Relaxed structures: Pm-3m FeRh(111) on Fm-3m Cu(111)

1 cell of FeRh(111) on 3 of Cu(111), with [1-10] along [1-21]; the film is strained by +3.6% and +3.6% in the plane and −3.9% along its normal. The learned potential PET-MAD placed the film on the substrate, for up to three pairs of terminations. DFT then relaxed up to 6 Å on each side of the interface, with the rest of the substrate held and the rest of the film rigid, and the same atoms of each slab alone.

The interface (18 Cu, 7 Fe and 7 Rh atoms), relaxed in r2SCAN+rVV10:
32
Lattice="0 4.3716 0 -3.7859 -2.1858 0 0 0 36" pbc="T T F"
Cu -3.785 0.724 6.578
Cu -1.261 0.724 6.578
Cu -2.523 2.909 6.578
Cu -2.524 1.452 8.605
Cu 0 1.452 8.605
Cu -1.262 3.638 8.605
Cu -2.519 0.002 10.638
Cu -3.781 2.188 10.638
Cu -1.257 2.188 10.638
Cu -1.257 0.719 12.695
Cu -2.516 2.912 12.696
Cu -0.001 2.915 12.684
Cu -3.763 -0.715 14.724
Cu -2.513 1.426 14.723
Cu -1.273 -0.735 14.778
Cu -3.726 -2.144 16.685
Cu -1.277 2.099 16.75
Cu -2.503 -0.041 17.068
Rh -0.522 3.321 18.751
Fe -1.76 1.178 19.232
Rh -3.017 -1 20.186
Fe -0.494 3.374 21.09
Rh -1.756 1.187 21.869
Fe -3.02 -1.001 22.658
Rh -0.5 3.366 23.581
Fe -1.763 1.179 24.418
Rh -3.025 -1.007 25.245
Fe -0.501 3.364 26.073
Rh -1.763 1.179 26.9
Fe -3.025 -1.007 27.728
Rh -0.501 3.364 28.555
Fe -1.763 1.179 29.383

The strained slab of Pm-3m FeRh(111) alone (7 Fe and 7 Rh atoms), relaxed in r2SCAN+rVV10:
14
Lattice="0 4.3716 0 -3.7859 -2.1858 0 0 0 24" pbc="T T F"
Rh -0.555 3.332 6.691
Fe -1.815 1.15 7.346
Rh -3.075 -1.033 8.174
Fe -0.552 3.338 9.026
Rh -1.816 1.149 9.877
Fe -3.078 -1.037 10.677
Rh -0.554 3.334 11.561
Fe -1.816 1.148 12.414
Rh -3.078 -1.038 13.241
Fe -0.554 3.333 14.069
Rh -1.816 1.148 14.897
Fe -3.078 -1.038 15.724
Rh -0.554 3.333 16.552
Fe -1.816 1.148 17.379

The interface (18 Cu, 7 Fe and 7 Rh atoms), relaxed in r2SCAN+rVV10:
32
Lattice="0 4.3716 0 -3.7859 -2.1858 0 0 0 35.84" pbc="T T F"
Cu -3.785 0.724 6.515
Cu -1.261 0.724 6.515
Cu -2.523 2.909 6.515
Cu -2.524 1.452 8.543
Cu 0 1.452 8.543
Cu -1.262 3.638 8.543
Cu -2.519 0.002 10.575
Cu -3.781 2.188 10.575
Cu -1.257 2.188 10.575
Cu -3.781 0.735 12.62
Cu -1.254 0.73 12.629
Cu -2.514 2.915 12.624
Cu -3.755 -0.707 14.661
Cu -1.269 -0.72 14.691
Cu -2.517 1.441 14.665
Cu -3.747 -2.136 16.643
Cu -1.278 2.14 16.671
Cu -2.519 -0.013 16.928
Fe -0.557 3.306 18.625
Rh -1.8 1.151 19.234
Fe -3.071 -1.05 19.862
Rh -0.557 3.305 20.99
Fe -1.823 1.113 21.723
Rh -3.083 -1.069 22.575
Fe -0.563 3.297 23.455
Rh -1.825 1.111 24.292
Fe -3.087 -1.075 25.12
Rh -0.563 3.297 25.948
Fe -1.825 1.111 26.775
Rh -3.087 -1.075 27.603
Fe -0.563 3.297 28.43
Rh -1.825 1.111 29.258

The strained slab of Pm-3m FeRh(111) alone (7 Fe and 7 Rh atoms), relaxed in r2SCAN+rVV10:
14
Lattice="0 4.3716 0 -3.7859 -2.1858 0 0 0 24" pbc="T T F"
Fe -0.439 3.552 6.677
Rh -1.701 1.367 7.439
Fe -2.964 -0.82 7.98
Rh -0.437 3.556 9.067
Fe -1.702 1.365 9.859
Rh -2.962 -0.818 10.697
Fe -0.441 3.548 11.561
Rh -1.702 1.364 12.414
Fe -2.964 -0.822 13.241
Rh -0.441 3.549 14.069
Fe -1.702 1.364 14.897
Rh -2.964 -0.822 15.724
Fe -0.441 3.549 16.552
Rh -1.702 1.364 17.379
